Relaxed surfaces of TiCoSb (F-43m)

Miller indices refer to the conventional cell with roughly a = 5.9 Å. A slab's termination, or an adsorbate's site, needn't be the most stable one. Unless it was free, the lattice is the bulk crystal's, which may come from another functional.

A (110) slab with O added as an adsorbate (10 Co, 1 O, 10 Sb and 10 Ti atoms), relaxed in r2SCAN with the first 18 atoms held:
31
Lattice="4.1387 5.853 0 -4.1387 5.853 0 0 0 22.9774" pbc="T T F"
Sb 0 3.041 5.898
Sb 0 8.894 5.898
Ti 0 0.076 6.268
Ti 0 5.929 6.268
Co -2.069 7.339 6.294
Co 2.069 7.339 6.294
Co 0 4.398 8.148
Ti -2.069 8.688 8.102
Ti 2.069 8.688 8.102
Co 0 10.25 8.148
Sb -2.069 5.773 8.218
Sb 2.069 5.773 8.218
Sb 0 2.902 10.239
Ti 0 5.833 10.239
Co -2.069 7.263 10.239
Co 2.069 7.263 10.239
Sb 0 8.755 10.239
Ti 0 11.686 10.239
Sb 2.069 5.798 12.168
Ti 2.069 8.748 12.329
Co 0.034 4.369 12.355
Sb -2.069 5.776 12.379
Ti -2.069 8.678 12.421
Co -0.035 10.222 12.356
Co 2.069 7.32 14.213
Co -2.07 7.353 14.311
Ti 0.296 5.687 14.376
Ti 3.842 5.687 14.376
Sb -0.031 2.874 14.508
Sb 0.03 8.726 14.507
O 2.069 5.646 15.173

A (110) slab with O added as an adsorbate (10 Co, 1 O, 10 Sb and 10 Ti atoms), relaxed in r2SCAN with the first 18 atoms held:
31
Lattice="4.1387 5.853 0 -4.1387 5.853 0 0 0 22.9774" pbc="T T F"
Sb 0 3.041 5.898
Sb 0 8.894 5.898
Ti 0 0.076 6.268
Ti 0 5.929 6.268
Co -2.069 7.339 6.294
Co 2.069 7.339 6.294
Co 0 4.398 8.148
Ti -2.069 8.688 8.102
Ti 2.069 8.688 8.102
Co 0 10.25 8.148
Sb -2.069 5.773 8.218
Sb 2.069 5.773 8.218
Sb 0 2.902 10.239
Ti 0 5.833 10.239
Co -2.069 7.263 10.239
Co 2.069 7.263 10.239
Sb 0 8.755 10.239
Ti 0 11.686 10.239
Sb -2.079 5.785 12.27
Sb 2.079 5.785 12.27
Co 0 10.215 12.311
Co 0 4.405 12.351
Ti -2.075 8.694 12.376
Ti 2.074 8.694 12.377
Ti 0 0.082 14.248
Ti 0 5.864 14.236
Co -2.028 7.389 14.198
Co 2.027 7.388 14.198
Sb 0 8.828 14.451
Sb -0.001 3.034 14.604
O 0.002 10.64 15.584

A (110) slab (10 Co, 10 Sb and 10 Ti atoms), relaxed in r2SCAN with the first 18 atoms held:
30
Lattice="4.1387 5.853 0 -4.1387 5.853 0 0 0 22.9774" pbc="T T F"
Sb 0 3.041 5.898
Sb 0 8.894 5.898
Ti 0 0.076 6.268
Ti 0 5.929 6.268
Co -2.069 7.339 6.294
Co 2.069 7.339 6.294
Co 0 4.398 8.148
Ti -2.069 8.688 8.102
Ti 2.069 8.688 8.102
Co 0 10.25 8.148
Sb -2.069 5.773 8.218
Sb 2.069 5.773 8.218
Sb 0 2.902 10.239
Ti 0 5.833 10.239
Co -2.069 7.263 10.239
Co 2.069 7.263 10.239
Sb 0 8.755 10.239
Ti 0 11.686 10.239
Co -0.001 4.399 12.329
Sb -2.069 5.775 12.262
Sb 2.069 5.774 12.261
Co 0 10.253 12.33
Ti -2.069 8.689 12.374
Ti 2.069 8.689 12.373
Ti 0 0.078 14.21
Ti 0 5.931 14.21
Co -2.07 7.341 14.183
Co 2.069 7.339 14.186
Sb -0.001 3.045 14.575
Sb 0 8.897 14.575
